Relaxed surfaces of Mg2CaF6 (P-31m)

Miller indices refer to the conventional cell with roughly a = 5.2 Å, c = 4.7 Å. A slab's termination, or an adsorbate's site, needn't be the most stable one. Unless it was free, the lattice is the bulk crystal's, which may come from another functional.

A (10-11) slab (4 Ca, 24 F and 8 Mg atoms), relaxed in r2SCAN:
36
Lattice="5.1723 0 0 2.5862 6.5972 0 0 0 27.2852" pbc="T T F"
F 1.051 1.561 7.554
F 1.785 4.305 7.832
Mg 2.493 2.591 8.243
F 3.486 0.831 8.4
Ca 5.236 5.334 8.722
F 4.259 3.258 8.772
Mg 5.176 1.489 9.16
F 3.338 6.282 9.618
F 1.619 2.378 9.98
F 6.077 5.24 10.791
F 4.394 1.287 11.004
Mg 2.58 6.101 11.425
F 3.496 4.356 11.739
Ca 2.593 2.271 12.021
F 1.648 0.207 12.253
Mg 5.16 5.076 12.54
F 5.919 3.285 12.921
F 6.824 5.951 13.175
F 3.521 2.189 14.11
F 4.425 4.855 14.364
Mg 5.184 3.064 14.745
F 0.938 1.336 15.032
Ca 2.58 5.869 15.264
F 1.677 3.784 15.546
Mg 2.592 2.04 15.86
F 3.364 0.256 16.281
F 4.268 2.9 16.494
F 3.553 5.762 17.305
F 1.834 1.858 17.668
Mg 2.583 0.054 18.125
F 6.086 4.883 18.513
Ca 5.109 2.807 18.563
F 4.272 0.712 18.885
Mg 2.68 5.549 19.042
F 3.387 3.835 19.453
F 4.121 6.579 19.731

A (11-22) slab (6 Ca, 36 F and 12 Mg atoms), relaxed in r2SCAN:
54
Lattice="7.086 0 0 0 8.9587 0 0 0 26.438" pbc="T T F"
F 1.136 0 7.615
F 3.337 1.551 8.513
F 3.337 7.408 8.513
Ca 4.869 0 8.867
Mg 1.476 1.407 8.857
Mg 1.476 7.552 8.857
F 6.567 1.571 9.104
F 6.567 7.387 9.104
F 6.081 4.479 9.306
F 1.434 3.01 9.982
F 1.434 5.949 9.982
F 1.597 0 10.227
Mg 6.545 3.013 10.445
Mg 6.545 5.946 10.445
Ca 3.081 4.479 10.567
F 4.607 2.865 10.946
F 4.607 6.094 10.946
F 4.574 0 11.085
F 6.836 4.479 11.783
F 6.682 1.639 11.928
F 6.682 7.319 11.928
Mg 4.743 1.5 12.349
Mg 4.743 7.458 12.349
Ca 1.128 0 12.432
F 2.781 1.58 12.699
F 2.781 7.379 12.699
F 2.619 4.479 12.783
F 4.96 0 13.655
F 4.797 2.9 13.739
F 4.797 6.059 13.739
Ca 6.451 4.479 14.006
Mg 2.836 2.979 14.089
Mg 2.836 5.98 14.089
F 0.896 2.84 14.51
F 0.896 6.119 14.51
F 0.742 0 14.655
F 3.005 4.479 15.353
F 2.972 1.615 15.492
F 2.972 7.344 15.492
Ca 4.498 0 15.871
Mg 1.034 1.467 15.993
Mg 1.034 7.492 15.993
F 5.981 4.479 16.211
F 6.145 1.47 16.456
F 6.145 7.489 16.456
F 1.497 0 17.132
F 1.011 2.908 17.334
F 1.011 6.051 17.334
Mg 6.103 3.073 17.581
Ca 2.71 4.479 17.571
Mg 6.103 5.886 17.581
F 4.242 2.928 17.925
F 4.242 6.03 17.925
F 6.443 4.479 18.823

A (2-1-12) slab (6 Ca, 36 F and 12 Mg atoms), relaxed in r2SCAN:
54
Lattice="7.086 0 0 0 8.9587 0 0 0 24.3975" pbc="T T F"
F 0.328 0 7.345
F 7.029 2.576 7.623
F 7.029 6.383 7.623
F 2.857 0 7.654
Ca 5.177 0 7.92
Mg 1.52 1.522 7.874
F 2.871 2.802 7.943
F 2.871 6.157 7.943
Mg 1.52 7.437 7.874
F 5.367 4.479 9.248
F 5.213 1.549 9.419
Ca 3.103 4.479 9.389
F 5.213 7.41 9.419
Mg 6.632 2.979 9.471
Mg 6.632 5.979 9.471
F 0.955 1.513 9.74
F 0.821 4.479 9.715
F 0.955 7.445 9.74
F 3.447 0 11.023
F 3.35 2.899 11.148
F 3.35 6.059 11.148
Mg 4.729 1.495 11.347
Mg 4.729 7.463 11.347
Ca 1.179 0 11.422
F 6.159 2.866 11.411
F 6.159 6.092 11.411
F 5.998 0 11.606
F 1.581 4.479 12.791
F 1.42 1.613 12.986
Ca 6.4 4.479 12.976
F 1.42 7.346 12.986
Mg 2.85 2.984 13.051
Mg 2.85 5.975 13.051
F 4.229 1.58 13.25
F 4.229 7.379 13.25
F 4.132 4.479 13.375
F 6.758 0 14.682
F 6.624 2.966 14.657
F 6.624 5.993 14.657
Mg 0.947 1.5 14.926
Mg 0.947 7.459 14.926
Ca 4.476 0 15.008
F 2.366 2.931 14.979
F 2.366 6.028 14.979
F 2.212 0 15.149
F 4.708 1.677 16.455
Mg 6.059 2.957 16.524
Ca 2.402 4.479 16.478
Mg 6.059 6.001 16.524
F 4.708 7.281 16.455
F 4.722 4.479 16.743
F 0.549 1.903 16.775
F 0.549 7.056 16.775
F 0.165 4.479 17.052
